Relaxed surfaces of Te3SrCuLi3 (R3m)

Miller indices refer to the conventional cell with roughly a = 4.5 Å, c = 33.8 Å. A slab's termination, or an adsorbate's site, needn't be the most stable one. Unless it was free, the lattice is the bulk crystal's, which may come from another functional.

A (0001) slab (1 Cu, 3 Li, 1 Sr and 3 Te atoms), relaxed in r2SCAN+rVV10 with the first 2 atoms held:
8
Lattice="4.521 0 0 -2.2605 3.9153 0 0 0 24.7455" pbc="T T F"
Te 0 0 12.464
Li 0 2.61 13.39
Cu 0 0 8.31
Te 0 2.61 8.307
Sr 2.26 1.305 10.449
Li 0 0 15.246
Te 0 2.61 16.239
Li 2.26 1.305 16.947

A (11-20) slab (5 Cu, 15 Li, 5 Sr and 15 Te atoms), relaxed in r2SCAN+rVV10:
40
Lattice="7.8306 0 0 2.6102 11.249 0 0 0 24.4419" pbc="T T F"
Te 7.79 0.047 7.609
Te 7.749 7.479 7.553
Te 2.643 3.534 7.726
Li 2.5 0.903 7.781
Sr 5.284 5.404 7.806
Li 7.896 10.193 7.786
Li 2.38 8.553 7.892
Cu 8.239 2.461 8.446
Li 6.514 0.782 9.935
Cu 3.835 2.763 9.942
Sr 1.281 5.511 9.887
Te 3.924 7.503 9.888
Li 6.57 8.398 9.878
Li 3.882 10.338 9.901
Te 6.51 11.247 9.924
Te 6.511 3.48 10.054
Li 2.606 0.858 12.221
Cu 7.918 2.703 12.221
Te 2.616 3.531 12.221
Sr 5.199 5.53 12.221
Te 7.823 7.508 12.221
Li 2.606 8.421 12.221
Li 7.806 10.282 12.221
Te 2.608 11.237 12.221
Te 6.511 3.48 14.388
Li 6.514 0.782 14.507
Cu 3.835 2.763 14.499
Li 3.882 10.338 14.541
Te 6.51 11.247 14.518
Sr 1.281 5.511 14.555
Te 3.924 7.503 14.554
Li 6.57 8.398 14.564
Cu 8.239 2.461 15.996
Li 2.38 8.553 16.55
Sr 5.284 5.404 16.636
Li 2.5 0.903 16.661
Te 2.643 3.534 16.716
Li 7.896 10.193 16.656
Te 7.79 0.047 16.833
Te 7.749 7.479 16.889

A (0001) slab (1 Cu, 3 Li, 1 Sr and 3 Te atoms), relaxed in r2SCAN+rVV10 with the first 3 atoms held:
8
Lattice="4.521 0 0 -2.2605 3.9153 0 0 0 24.7768" pbc="T T F"
Cu 0 2.61 11.387
Te 2.26 1.305 12.147
Sr 0 0 14.131
Li 0 0 7.921
Te 0 2.61 8.638
Li 2.26 1.305 9.511
Te 0 2.61 16.18
Li 2.26 1.305 16.91

A (10-14) slab (3 Cu, 9 Li, 3 Sr and 9 Te atoms), relaxed in r2SCAN+rVV10 with the first 8 atoms held:
24
Lattice="4.521 0 0 0 12.4013 0 0 0 24.8431" pbc="T T F"
Cu 2.26 4.122 11.251
Li 0 0.228 11.62
Te 0 5.361 12.115
Te 2.26 1.651 12.398
Sr 2.26 7.709 12.464
Te 0 10.091 12.798
Li 0 2.944 13.237
Li 2.26 11.48 13.592
Li 2.26 10.97 8.176
Cu 0 2.533 8.639
Te 2.26 3.761 8.601
Te 0 12.367 8.782
Sr 0 6.046 8.975
Te 2.26 8.406 9.151
Li 2.26 1.259 9.691
Li 0 9.79 10.028
Cu 0 5.782 14.765
Li 2.26 1.842 15.166
Te 2.26 7.038 15.644
Te 0 3.287 15.989
Sr 0 9.395 15.952
Te 2.26 11.705 16.461
Li 2.26 4.57 16.563
Li 0 0.703 16.935

A (10-17) slab (4 Cu, 12 Li, 4 Sr and 12 Te atoms), relaxed in r2SCAN+rVV10 with the first 12 atoms held:
32
Lattice="4.521 0 0 -2.2605 14.4914 0 0 0 26.7796" pbc="T T F"
Te 0 12.025 11.145
Li 2.26 13.485 11.641
Cu 0 2.117 12.467
Te 2.26 8.283 12.503
Sr 0 5.892 12.763
Li 0 9.824 12.933
Te 2.26 3.53 13.001
Li 0 12.923 13.779
Te 0 0.002 14.184
Li 2.26 1.462 14.68
Cu 2.26 4.585 15.507
Te 0 10.751 15.543
Li 0 8.007 7.829
Te 2.26 9.51 8.059
Li 0 10.94 8.537
Te 0 5.746 9.407
Sr 2.26 3.457 9.779
Li 2.26 7.345 9.84
Te 0 1.138 9.971
Cu 0 14.471 10.326
Li 2.26 10.403 10.65
Sr 2.26 8.364 15.761
Te 0 5.951 16.042
Li 2.26 12.324 16.045
Li 0 0.868 16.843
Te 2.26 2.465 17.281
Li 0 3.847 17.694
Cu 0 7.546 18.101
Te 2.26 13.201 18.726
Li 2.26 0.183 18.844
Sr 0 10.809 18.797
Te 2.26 8.367 19.06
